Relaxed structures from a DFT study of Al on Ga's site at the threading edge (a-type) dislocation in GaN (P63mc)

They can include metastable forms and reference structures, such as a clean host or a free molecule. Learned potentials proposed many of the starting structures, and made any amorphous part.

Carriers that the clean core traps (340 Ga and 340 N atoms, charge +2, net moment 2 μB), relaxed in r2SCAN:
680
Lattice="27.1054 0 -0.0001 1.511 27.6512 -0.0001 0 0 10.3674" pbc="T T T"
Ga 26.249 1.756 -0.001
Ga 2.558 1.938 -0.001
Ga 5.996 2.116 -0.001
Ga 4.132 4.716 0.009
Ga 7.856 4.734 0.01
Ga 24.168 9.842 0
Ga 27.198 10.04 0
Ga 11.894 10.13 -0.001
Ga 3.005 10.391 -0.001
Ga 8.978 10.434 -0.001
Ga 19.518 12.531 0.001
Ga 22.581 12.553 0.002
Ga 16.49 12.68 -0.001
Ga 25.594 12.753 -0.001
Ga 4.449 13.286 0
Ga 7.519 13.307 0
Ga 21.038 15.244 0.004
Ga 18.036 15.396 0.005
Ga 24.034 15.443 0.005
Ga 12.077 15.865 -0.001
Ga 2.896 15.982 0
Ga 9.048 16.024 0
Ga 5.97 16.067 0
Ga 19.61 18.05 0.03
Ga 22.448 18.076 0.028
Ga 16.707 18.416 0.001
Ga 25.35 18.48 0
Ga 13.685 18.608 0.002
Ga 1.284 18.69 0.002
Ga 4.383 18.803 0
Ga 7.507 18.823 -0.001
Ga 10.618 18.753 0
Ga 18.675 21.15 0.018
Ga 23.386 21.177 0.017
Ga 15.492 21.309 0.008
Ga 26.581 21.358 0.008
Ga 2.684 21.501 -0.001
Ga 12.309 21.458 -0.001
Ga 21.032 23.687 0.02
Ga 17.504 23.917 0.008
Ga 24.569 23.939 0.008
Ga 14.125 24.094 0.001
Ga 27.967 24.12 0.001
Ga 19.344 26.491 0
Ga 22.72 26.493 0
Ga 15.933 26.67 0.001
Ga 26.147 26.675 0.001
Ga 12.547 26.847 0
Ga 2.45 26.852 0
N 5.207 7.797 1.934
N 6.785 7.809 1.934
N 17.975 9.81 1.943
N 21.078 9.773 1.942
N 24.173 9.853 1.942
N 14.903 9.951 1.945
N 11.874 10.145 1.944
N 27.215 10.051 1.942
N 3.037 10.378 1.925
N 8.941 10.422 1.925
N 5.988 10.655 1.911
N 19.525 12.553 1.935
N 22.574 12.575 1.935
N 16.501 12.7 1.94
N 25.583 12.771 1.938
N 13.508 12.915 1.942
N 1.435 13.069 1.936
N 10.533 13.139 1.937
N 4.437 13.299 1.931
N 7.526 13.319 1.931
N 21.037 15.284 1.921
N 18.045 15.423 1.936
N 24.024 15.467 1.935
N 15.083 15.685 1.943
N 26.973 15.784 1.94
N 12.087 15.882 1.941
N 2.885 15.995 1.938
N 9.058 16.036 1.939
N 5.97 16.074 1.938
N 19.572 18.1 1.93
N 22.486 18.12 1.927
N 16.69 18.441 1.94
N 25.366 18.5 1.938
N 13.681 18.624 1.944
N 1.288 18.7 1.943
N 4.384 18.807 1.943
N 7.51 18.826 1.944
N 10.621 18.762 1.944
N 18.565 21.155 1.947
N 23.489 21.178 1.946
N 19.521 1.528 1.963
N 16.192 1.586 1.964
N 22.857 1.573 1.964
N 12.816 1.748 1.963
N 26.252 1.727 1.963
N 2.562 1.913 1.966
N 9.42 1.928 1.966
N 5.995 2.092 1.975
N 17.881 4.276 1.957
N 21.164 4.261 1.957
N 24.473 4.333 1.959
N 14.585 4.37 1.959
N 0.733 4.495 1.964
N 11.24 4.536 1.965
N 4.171 4.709 1.978
N 7.815 4.729 1.978
N 19.523 7.005 1.951
N 22.735 7.026 1.951
N 16.32 7.071 1.951
N 25.96 7.141 1.952
N 13.115 7.211 1.953
N 2.102 7.36 1.95
N 9.883 7.414 1.951
N 15.473 21.306 1.959
N 26.598 21.35 1.958
N 2.689 21.491 1.951
N 9.111 21.543 1.951
N 12.305 21.454 1.952
N 5.902 21.558 1.951
N 21.031 23.633 1.989
N 17.505 23.888 1.971
N 24.566 23.905 1.971
N 14.129 24.069 1.961
N 27.964 24.089 1.961
N 4.203 24.23 1.959
N 10.804 24.217 1.959
N 7.508 24.275 1.958
N 19.349 26.457 1.971
N 22.715 26.458 1.971
N 15.937 26.639 1.965
N 26.144 26.639 1.965
N 2.447 26.819 1.963
N 12.551 26.82 1.963
N 5.833 26.973 1.965
N 9.179 26.973 1.965
Ga 19.91 19.939 2.469
Ga 22.146 19.958 2.467
Ga 17.85 0.673 2.59
Ga 21.192 0.672 2.59
Ga 14.471 0.829 2.592
Ga 24.585 0.826 2.592
Ga 0.888 1.002 2.594
Ga 11.085 1.006 2.593
Ga 4.308 1.171 2.592
Ga 7.681 1.173 2.592
Ga 16.218 3.436 2.59
Ga 19.52 3.378 2.59
Ga 22.829 3.42 2.59
Ga 12.884 3.586 2.592
Ga 26.183 3.563 2.593
Ga 2.478 3.745 2.6
Ga 9.504 3.763 2.6
Ga 5.996 3.961 2.607
Ga 17.907 6.118 2.59
Ga 21.134 6.103 2.589
Ga 14.685 6.213 2.59
Ga 24.373 6.172 2.59
Ga 0.525 6.327 2.593
Ga 11.453 6.373 2.592
Ga 3.797 6.512 2.606
Ga 8.196 6.536 2.606
Ga 19.518 8.842 2.591
Ga 16.4 8.911 2.592
Ga 22.65 8.862 2.592
Ga 25.758 8.976 2.594
Ga 13.323 9.055 2.594
Ga 1.698 9.187 2.601
Ga 10.294 9.249 2.6
Ga 4.606 9.574 2.608
Ga 7.384 9.592 2.608
Ga 17.976 11.64 2.591
Ga 21.057 11.599 2.591
Ga 24.133 11.683 2.592
Ga 14.942 11.794 2.592
Ga 27.153 11.894 2.592
Ga 11.946 11.999 2.591
Ga 3.006 12.207 2.594
Ga 8.975 12.252 2.594
Ga 5.988 12.423 2.598
Ga 19.509 14.365 2.59
Ga 22.577 14.387 2.589
Ga 16.492 14.53 2.591
Ga 25.587 14.601 2.59
Ga 13.521 14.765 2.589
Ga 1.439 14.903 2.59
Ga 10.529 14.974 2.59
Ga 4.447 15.108 2.594
Ga 7.508 15.129 2.593
Ga 21.037 17.075 2.577
Ga 18.044 17.24 2.589
Ga 24.025 17.284 2.588
Ga 15.122 17.531 2.589
Ga 26.944 17.622 2.59
Ga 12.11 17.72 2.59
Ga 2.866 17.819 2.592
Ga 5.954 17.897 2.591
Ga 9.051 17.862 2.591
Ga 16.96 20.263 2.597
Ga 25.104 20.316 2.597
Ga 1.135 20.524 2.59
Ga 13.84 20.456 2.589
Ga 4.315 20.635 2.589
Ga 10.684 20.593 2.588
Ga 7.504 20.656 2.588
Ga 19.15 22.92 2.593
Ga 22.915 22.941 2.593
Ga 15.751 23.129 2.586
Ga 26.329 23.168 2.587
Ga 2.57 23.32 2.587
Ga 12.426 23.286 2.587
Ga 5.868 23.39 2.588
Ga 9.142 23.377 2.588
Ga 21.031 25.547 2.589
Ga 17.595 25.724 2.593
Ga 24.476 25.738 2.594
Ga 14.201 25.903 2.591
Ga 27.891 25.92 2.591
Ga 4.171 26.068 2.59
Ga 7.506 26.115 2.59
Ga 10.835 26.057 2.59
N 17.91 6.124 4.543
N 21.129 6.11 4.543
N 14.706 6.215 4.542
N 24.352 6.179 4.542
N 0.454 6.323 4.542
N 11.528 6.365 4.542
N 3.57 6.494 4.528
N 8.429 6.515 4.528
N 19.515 8.838 4.535
N 16.4 8.902 4.535
N 22.645 8.858 4.535
N 13.337 9.04 4.535
N 25.746 8.965 4.534
N 1.667 9.166 4.535
N 10.328 9.223 4.536
N 4.541 9.539 4.511
N 7.451 9.557 4.511
N 17.966 11.625 4.53
N 21.057 11.588 4.53
N 24.143 11.668 4.53
N 14.935 11.779 4.533
N 27.162 11.879 4.532
N 11.94 11.977 4.535
N 3.005 12.194 4.525
N 8.977 12.237 4.525
N 5.989 12.377 4.516
N 19.499 14.34 4.521
N 22.589 14.362 4.521
N 16.49 14.522 4.53
N 25.593 14.594 4.529
N 13.516 14.746 4.535
N 1.445 14.891 4.53
N 10.522 14.959 4.531
N 4.453 15.087 4.527
N 7.5 15.108 4.527
N 21.039 17 4.495
N 18.079 17.241 4.522
N 23.994 17.286 4.521
N 15.148 17.519 4.537
N 26.921 17.614 4.535
N 12.119 17.709 4.537
N 2.856 17.81 4.535
N 5.949 17.889 4.534
N 9.049 17.851 4.535
N 20.248 19.855 4.538
N 21.813 19.868 4.538
N 13.899 20.452 4.548
N 28.184 20.524 4.547
N 4.297 20.638 4.543
N 10.7 20.592 4.544
N 7.502 20.658 4.543
N 5.864 23.405 4.549
N 9.144 23.39 4.549
N 17.846 0.695 4.558
N 21.196 0.696 4.558
N 14.47 0.851 4.556
N 24.586 0.853 4.555
N 0.889 1.034 4.557
N 11.083 1.032 4.557
N 4.314 1.209 4.562
N 7.675 1.208 4.562
N 19.519 3.393 4.551
N 22.829 3.44 4.551
N 16.216 3.452 4.551
N 12.887 3.603 4.553
N 26.179 3.585 4.552
N 2.474 3.769 4.563
N 9.509 3.784 4.563
N 5.996 4.03 4.579
N 17.132 20.253 4.557
N 24.936 20.308 4.556
N 19.207 22.937 4.566
N 22.86 22.958 4.565
N 15.779 23.135 4.555
N 26.302 23.179 4.554
N 2.559 23.336 4.551
N 12.436 23.297 4.551
N 21.032 25.575 4.568
N 17.603 25.739 4.562
N 24.469 25.756 4.561
N 14.205 25.923 4.556
N 27.886 25.945 4.555
N 4.172 26.096 4.555
N 7.506 26.138 4.554
N 10.832 26.082 4.555
Ga 4.881 7.72 5.101
Ga 7.114 7.736 5.101
Ga 19.648 18.092 5.142
Ga 22.414 18.111 5.144
Ga 16.189 1.611 5.182
Ga 19.52 1.552 5.181
Ga 22.859 1.602 5.182
Ga 12.819 1.768 5.182
Ga 26.248 1.753 5.183
Ga 2.557 1.934 5.184
Ga 9.426 1.946 5.184
Ga 5.996 2.117 5.182
Ga 17.881 4.289 5.179
Ga 21.161 4.277 5.179
Ga 14.593 4.383 5.178
Ga 24.464 4.35 5.179
Ga 0.709 4.505 5.178
Ga 11.264 4.542 5.177
Ga 4.123 4.727 5.188
Ga 7.865 4.745 5.188
Ga 19.521 7.008 5.179
Ga 22.719 7.03 5.179
Ga 16.333 7.071 5.178
Ga 25.91 7.142 5.178
Ga 13.167 7.208 5.177
Ga 1.945 7.351 5.184
Ga 10.043 7.401 5.184
Ga 17.972 9.799 5.182
Ga 21.073 9.764 5.182
Ga 24.165 9.844 5.183
Ga 14.91 9.941 5.181
Ga 27.193 10.043 5.184
Ga 11.898 10.132 5.183
Ga 3.008 10.382 5.181
Ga 8.974 10.423 5.181
Ga 5.99 10.587 5.171
Ga 19.517 12.531 5.182
Ga 22.58 12.553 5.183
Ga 16.494 12.686 5.181
Ga 25.589 12.76 5.181
Ga 13.501 12.897 5.181
Ga 1.442 13.062 5.182
Ga 10.529 13.129 5.182
Ga 4.45 13.276 5.183
Ga 7.517 13.297 5.183
Ga 21.038 15.24 5.181
Ga 18.051 15.41 5.176
Ga 24.02 15.457 5.176
Ga 15.077 15.664 5.182
Ga 26.981 15.77 5.182
Ga 12.08 15.867 5.183
Ga 2.895 15.98 5.184
Ga 9.048 16.022 5.184
Ga 5.969 16.064 5.183
Ga 16.729 18.417 5.186
Ga 25.33 18.481 5.187
Ga 13.698 18.608 5.184
Ga 1.273 18.689 5.185
Ga 4.379 18.802 5.184
Ga 7.507 18.822 5.183
Ga 10.623 18.752 5.184
Ga 18.86 21.111 5.164
Ga 23.199 21.135 5.162
Ga 15.564 21.297 5.169
Ga 26.511 21.346 5.169
Ga 2.662 21.497 5.18
Ga 9.116 21.547 5.181
Ga 12.332 21.454 5.18
Ga 5.895 21.564 5.181
Ga 21.031 23.703 5.19
Ga 17.522 23.898 5.187
Ga 24.55 23.918 5.188
Ga 14.137 24.084 5.182
Ga 27.956 24.109 5.183
Ga 4.201 24.249 5.182
Ga 10.805 24.232 5.182
Ga 7.507 24.289 5.182
Ga 19.345 26.493 5.183
Ga 22.72 26.496 5.183
Ga 15.938 26.663 5.185
Ga 26.143 26.668 5.185
Ga 2.446 26.847 5.183
Ga 12.551 26.842 5.183
Ga 5.836 26.995 5.182
Ga 9.175 26.993 5.182
N 19.521 1.526 7.146
N 16.192 1.584 7.148
N 22.857 1.571 7.147
N 12.818 1.745 7.147
N 26.251 1.725 7.147
N 17.881 4.274 7.141
N 21.164 4.26 7.141
N 24.473 4.332 7.143
N 14.585 4.369 7.143
N 0.733 4.493 7.147
N 11.24 4.535 7.147
N 19.523 7.003 7.134
N 22.735 7.025 7.135
N 16.32 7.07 7.135
N 25.96 7.14 7.137
N 13.115 7.211 7.138
N 2.102 7.358 7.143
N 9.882 7.412 7.144
N 17.975 9.808 7.127
N 21.078 9.77 7.126
N 24.173 9.851 7.126
N 14.903 9.952 7.128
N 11.874 10.145 7.129
N 27.214 10.051 7.127
N 3.035 10.38 7.112
N 8.942 10.423 7.112
N 5.987 10.659 7.089
N 19.525 12.546 7.118
N 22.575 12.568 7.118
N 16.503 12.701 7.122
N 25.581 12.772 7.121
N 13.509 12.917 7.126
N 1.433 13.071 7.121
N 10.534 13.14 7.121
N 4.436 13.301 7.113
N 7.527 13.322 7.114
N 21.037 15.263 7.104
N 18.053 15.418 7.111
N 24.014 15.465 7.11
N 15.089 15.687 7.126
N 26.966 15.788 7.124
N 12.09 15.884 7.125
N 2.881 15.997 7.121
N 9.059 16.037 7.122
N 5.969 16.075 7.122
N 19.61 18.073 7.073
N 22.444 18.098 7.074
N 16.713 18.441 7.13
N 25.341 18.501 7.129
N 13.691 18.626 7.127
N 1.277 18.702 7.126
N 4.381 18.807 7.127
N 7.51 18.826 7.127
N 10.625 18.762 7.127
N 18.692 21.135 7.106
N 23.37 21.16 7.105
N 15.488 21.316 7.12
N 26.585 21.359 7.119
N 2.683 21.492 7.132
N 9.113 21.543 7.133
N 12.312 21.455 7.132
N 5.901 21.557 7.133
N 14.131 24.068 7.144
N 27.962 24.088 7.143
N 4.202 24.23 7.142
N 10.806 24.217 7.142
N 7.508 24.275 7.142
N 15.941 26.633 7.149
N 26.141 26.633 7.148
N 2.446 26.819 7.146
N 12.552 26.819 7.146
N 5.833 26.973 7.149
N 9.179 26.973 7.149
N 2.562 1.914 7.151
N 9.42 1.929 7.152
N 5.995 2.091 7.159
N 4.17 4.711 7.159
N 7.816 4.731 7.16
N 5.214 7.8 7.152
N 6.778 7.811 7.152
N 21.032 23.63 7.173
N 17.518 23.869 7.155
N 24.554 23.886 7.154
N 19.351 26.455 7.155
N 22.714 26.455 7.155
Ga 17.85 0.672 7.775
Ga 21.192 0.671 7.775
Ga 14.473 0.826 7.775
Ga 24.584 0.823 7.775
Ga 0.889 1.003 7.777
Ga 11.085 1.006 7.776
Ga 4.309 1.172 7.775
Ga 7.681 1.173 7.775
Ga 16.218 3.435 7.774
Ga 19.519 3.377 7.773
Ga 22.829 3.419 7.774
Ga 12.883 3.585 7.774
Ga 26.183 3.562 7.775
Ga 2.482 3.749 7.779
Ga 9.501 3.768 7.779
Ga 5.996 3.962 7.781
Ga 17.907 6.117 7.773
Ga 21.134 6.101 7.773
Ga 14.685 6.212 7.773
Ga 24.373 6.171 7.773
Ga 0.528 6.326 7.77
Ga 11.45 6.373 7.769
Ga 3.823 6.527 7.772
Ga 8.17 6.55 7.772
Ga 19.518 8.84 7.775
Ga 16.399 8.91 7.776
Ga 22.65 8.86 7.776
Ga 25.758 8.974 7.777
Ga 13.323 9.055 7.776
Ga 1.7 9.185 7.779
Ga 10.293 9.247 7.778
Ga 4.61 9.561 7.761
Ga 7.379 9.579 7.76
Ga 17.975 11.636 7.776
Ga 21.057 11.593 7.776
Ga 24.134 11.678 7.776
Ga 14.943 11.794 7.775
Ga 27.153 11.894 7.774
Ga 11.947 11.999 7.774
Ga 3.006 12.207 7.773
Ga 8.974 12.251 7.773
Ga 5.988 12.423 7.772
Ga 19.506 14.35 7.777
Ga 22.579 14.371 7.777
Ga 16.493 14.528 7.774
Ga 25.586 14.599 7.773
Ga 13.523 14.766 7.773
Ga 1.437 14.904 7.774
Ga 10.53 14.975 7.773
Ga 4.445 15.11 7.775
Ga 7.508 15.131 7.775
Ga 21.035 17.023 7.783
Ga 18.042 17.211 7.778
Ga 24.026 17.257 7.778
Ga 15.126 17.531 7.777
Ga 26.939 17.622 7.778
Ga 12.114 17.722 7.773
Ga 2.861 17.82 7.775
Ga 5.953 17.898 7.774
Ga 9.053 17.863 7.774
Ga 16.929 20.273 7.775
Ga 25.134 20.329 7.774
Ga 1.133 20.527 7.769
Ga 13.842 20.459 7.768
Ga 4.314 20.635 7.77
Ga 10.686 20.593 7.77
Ga 7.505 20.656 7.771
Ga 19.168 22.93 7.795
Ga 22.899 22.951 7.794
Ga 15.751 23.136 7.774
Ga 26.33 23.175 7.775
Ga 2.57 23.32 7.771
Ga 12.426 23.286 7.771
Ga 5.868 23.39 7.771
Ga 9.142 23.377 7.771
Ga 21.031 25.549 7.778
Ga 17.598 25.717 7.773
Ga 24.474 25.731 7.774
Ga 14.201 25.903 7.774
Ga 27.891 25.92 7.774
Ga 4.171 26.068 7.773
Ga 7.506 26.115 7.773
Ga 10.835 26.057 7.773
Ga 19.632 19.743 7.872
Ga 22.43 19.769 7.872
N 17.846 0.693 9.742
N 21.195 0.694 9.742
N 14.468 0.855 9.738
N 24.588 0.858 9.738
N 0.892 1.04 9.74
N 11.08 1.038 9.74
N 4.315 1.212 9.746
N 7.674 1.211 9.746
N 19.519 3.393 9.734
N 22.829 3.441 9.734
N 16.216 3.452 9.735
N 12.884 3.606 9.736
N 26.181 3.588 9.736
N 2.48 3.778 9.745
N 9.503 3.793 9.745
N 17.909 6.124 9.726
N 21.129 6.11 9.726
N 14.702 6.215 9.726
N 24.356 6.179 9.726
N 0.465 6.321 9.722
N 11.515 6.362 9.723
N 3.629 6.502 9.716
N 8.368 6.524 9.717
N 19.516 8.838 9.719
N 16.398 8.901 9.719
N 22.647 8.858 9.719
N 13.331 9.037 9.719
N 25.751 8.964 9.718
N 1.68 9.164 9.717
N 10.317 9.222 9.718
N 4.563 9.559 9.687
N 7.431 9.578 9.687
N 17.966 11.625 9.714
N 21.057 11.588 9.714
N 24.145 11.667 9.714
N 14.93 11.774 9.716
N 27.168 11.873 9.715
N 11.935 11.974 9.718
N 3.012 12.193 9.706
N 8.972 12.237 9.707
N 5.989 12.395 9.694
N 19.498 14.343 9.707
N 22.591 14.364 9.707
N 16.48 14.511 9.711
N 25.603 14.582 9.71
N 13.51 14.742 9.717
N 1.451 14.887 9.713
N 10.519 14.957 9.714
N 4.454 15.091 9.709
N 7.5 15.112 9.71
N 21.038 17.021 9.691
N 18.051 17.212 9.701
N 24.021 17.258 9.7
N 15.13 17.513 9.719
N 26.938 17.608 9.717
N 12.11 17.707 9.719
N 2.864 17.809 9.717
N 5.951 17.89 9.717
N 9.047 17.851 9.718
N 19.813 19.806 9.694
N 22.246 19.832 9.693
N 16.997 20.267 9.723
N 25.071 20.324 9.721
N 13.857 20.454 9.726
N 28.224 20.527 9.725
N 4.309 20.638 9.725
N 10.687 20.593 9.725
N 7.502 20.659 9.725
N 15.76 23.143 9.742
N 26.321 23.187 9.741
N 2.566 23.34 9.734
N 12.428 23.301 9.735
N 5.866 23.407 9.732
N 9.142 23.392 9.732
N 17.596 25.749 9.74
N 24.476 25.767 9.74
N 14.2 25.931 9.738
N 27.891 25.953 9.738
N 4.174 26.1 9.738
N 7.506 26.141 9.737
N 10.83 26.085 9.739
N 5.996 4.033 9.76
N 19.176 22.942 9.759
N 22.893 22.966 9.758
N 21.032 25.564 9.753
Ga 16.189 1.612 10.365
Ga 19.52 1.552 10.365
Ga 22.859 1.602 10.365
Ga 12.818 1.771 10.366
Ga 9.424 1.95 10.366
Ga 17.881 4.289 10.363
Ga 21.161 4.277 10.363
Ga 14.592 4.383 10.362
Ga 24.464 4.35 10.363
Ga 0.711 4.503 10.364
Ga 11.262 4.54 10.363
Ga 19.521 7.008 10.363
Ga 22.721 7.03 10.363
Ga 16.331 7.071 10.362
Ga 25.914 7.141 10.362
Ga 13.162 7.207 10.361
Ga 1.945 7.348 10.364
Ga 10.045 7.4 10.364
Ga 4.797 7.806 10.354
Ga 7.198 7.825 10.354
Ga 17.972 9.799 10.366
Ga 21.074 9.764 10.366
Ga 14.907 9.937 10.365
Ga 5.99 10.628 10.366
Ga 13.499 12.894 10.365
Ga 1.444 13.06 10.365
Ga 10.528 13.129 10.365
Ga 15.071 15.659 10.366
Ga 26.986 15.766 10.366
Ga 9.11 21.549 10.366
Ga 5.9 21.566 10.366
Ga 10.801 24.236 10.366
Ga 4.205 24.253 10.366
Ga 7.507 24.292 10.365
Ga 5.837 26.998 10.366
Ga 9.174 26.996 10.366
